Relaxed surfaces of CuAsTe (Pnma)

Miller indices refer to the conventional cell with roughly a = 12.3 Å, b = 4.2 Å, c = 5.7 Å. A slab's termination, or an adsorbate's site, needn't be the most stable one. Unless it was free, the lattice is the bulk crystal's, which may come from another functional.

A (100) slab (4 As, 4 Cu and 4 Te atoms), relaxed in r2SCAN:
12
Lattice="4.211 0 0 0 5.7074 0 0 0 24.4954" pbc="T T F"
Te 1.053 2.01 7.057
Cu 3.158 3.192 7.655
As 3.158 5.095 8.965
As 1.053 0.809 9.361
Cu 1.053 2.304 11.18
Te 3.158 3.715 11.196
Te 1.053 0.862 13.299
Cu 3.158 5.158 13.315
As 3.158 3.663 15.135
As 1.053 2.241 15.53
Cu 1.053 0.339 16.84
Te 3.158 4.863 17.438

A (100) slab with O added as an adsorbate (8 As, 8 Cu, 1 O and 8 Te atoms), relaxed in r2SCAN with the first 12 atoms held:
25
Lattice="4.211 5.7074 0 -4.211 5.7074 0 0 0 24.4954" pbc="T T F"
Te 1.053 2.01 5.807
Te 1.053 7.717 5.807
Cu -1.053 3.192 6.405
Cu -1.053 8.9 6.405
As -1.053 5.095 7.715
As 3.158 5.095 7.715
As -3.158 6.517 8.111
As 1.053 6.517 8.111
Cu 1.053 2.304 9.93
Te -1.053 3.715 9.946
Cu 1.053 8.011 9.93
Te -1.053 9.423 9.946
Te 1.042 6.468 11.941
Cu -1.082 5.138 12.075
Cu 3.218 5.175 12.057
Te -3.121 6.635 12.086
As -0.866 9.428 13.91
As -0.684 3.894 14.049
O -1.631 2.395 14.241
As 1.32 2.312 14.34
As 0.884 7.544 14.319
Cu -3.031 6.15 15.699
Cu 1.099 5.838 15.9
Te 3.332 4.819 16.288
Te -1.062 4.79 16.486

A (100) slab with O added as an adsorbate (8 As, 8 Cu, 1 O and 8 Te atoms), relaxed in r2SCAN with the first 12 atoms held:
25
Lattice="4.211 5.7074 0 -4.211 5.7074 0 0 0 24.4954" pbc="T T F"
Te 1.053 2.01 5.807
Te 1.053 7.717 5.807
Cu -1.053 3.192 6.405
Cu -1.053 8.9 6.405
As -1.053 5.095 7.715
As 3.158 5.095 7.715
As -3.158 6.517 8.111
As 1.053 6.517 8.111
Cu 1.053 2.304 9.93
Te -1.053 3.715 9.946
Cu 1.053 8.011 9.93
Te -1.053 9.423 9.946
Te -3.155 6.508 12.039
Te 1.06 6.559 11.978
Cu -1.014 5.139 12.095
Cu 3.13 5.136 12.099
As -0.853 3.677 13.936
As -1.249 9.379 13.937
As 1.056 8.227 14.038
As 1.052 2.067 14.338
O 1.073 7.47 15.534
Cu -3.161 5.852 15.689
Cu 1.047 5.652 15.999
Te -1.117 4.513 16.363
Te 3.214 4.511 16.364

A (100) slab with O2H added as an adsorbate (8 As, 8 Cu, 1 H, 2 O and 8 Te atoms), relaxed in r2SCAN with the first 12 atoms held:
27
Lattice="4.211 5.7074 0 -4.211 5.7074 0 0 0 24.4954" pbc="T T F"
Te 1.053 2.01 5.807
Te 1.053 7.717 5.807
Cu -1.053 3.192 6.405
Cu -1.053 8.9 6.405
As -1.053 5.095 7.715
As 3.158 5.095 7.715
As -3.158 6.517 8.111
As 1.053 6.517 8.111
Cu 1.053 2.304 9.93
Te -1.053 3.715 9.946
Cu 1.053 8.011 9.93
Te -1.053 9.423 9.946
Te -3.149 6.572 12.042
Te 1.054 6.564 12.05
Cu -1.052 5.153 12.073
Cu 3.17 5.162 12.073
As -1.06 3.663 13.898
As -1.028 9.383 13.898
As 1.034 2.209 14.291
As 1.055 7.93 14.29
Cu 1.085 6.03 15.638
Te 3.291 4.992 16.132
Cu -3.068 6.451 16.141
Te -1.03 4.845 16.187
O -2.526 7.738 17.387
O -1.411 7.308 18.173
H -0.955 8.151 18.314

A (100) slab with O2H added as an adsorbate (8 As, 8 Cu, 1 H, 2 O and 8 Te atoms), relaxed in r2SCAN with the first 12 atoms held:
27
Lattice="4.211 5.7074 0 -4.211 5.7074 0 0 0 24.4954" pbc="T T F"
Te 1.053 2.01 5.807
Te 1.053 7.717 5.807
Cu -1.053 3.192 6.405
Cu -1.053 8.9 6.405
As -1.053 5.095 7.715
As 3.158 5.095 7.715
As -3.158 6.517 8.111
As 1.053 6.517 8.111
Cu 1.053 2.304 9.93
Te -1.053 3.715 9.946
Cu 1.053 8.011 9.93
Te -1.053 9.423 9.946
Cu -1.103 5.151 12.039
Te 0.977 6.563 12.011
Cu 3.103 5.213 12.116
Te -3.17 6.617 12.085
As -1.02 3.73 13.943
As -0.971 9.459 13.993
As 1.139 2.328 14.311
Cu 1.542 5.898 14.475
As 1.243 8.156 14.813
Cu -2.911 6.118 15.6
Te -0.603 5.279 15.949
Te 3.285 5.19 16.175
O 1.511 8.66 16.591
O 0.625 7.862 17.424
H -0.068 8.519 17.61

A (100) slab (8 As, 8 Cu and 8 Te atoms), relaxed in r2SCAN with the first 12 atoms held:
24
Lattice="4.211 5.7074 0 -4.211 5.7074 0 0 0 24.4954" pbc="T T F"
Te 1.053 2.01 5.807
Te 1.053 7.717 5.807
Cu -1.053 3.192 6.405
Cu -1.053 8.9 6.405
As -1.053 5.095 7.715
As 3.158 5.095 7.715
As -3.158 6.517 8.111
As 1.053 6.517 8.111
Cu 1.053 2.304 9.93
Te -1.053 3.715 9.946
Cu 1.053 8.011 9.93
Te -1.053 9.423 9.946
Te 1.059 6.569 12.048
Cu -1.047 5.157 12.062
Cu 3.166 5.158 12.061
Te -3.151 6.571 12.051
As -1.047 3.669 13.886
As -1.045 9.377 13.886
As 1.059 2.24 14.284
As 1.058 7.944 14.281
Cu 1.061 6.049 15.601
Cu -3.15 6.055 15.603
Te -1.046 4.863 16.196
Te 3.167 4.863 16.195
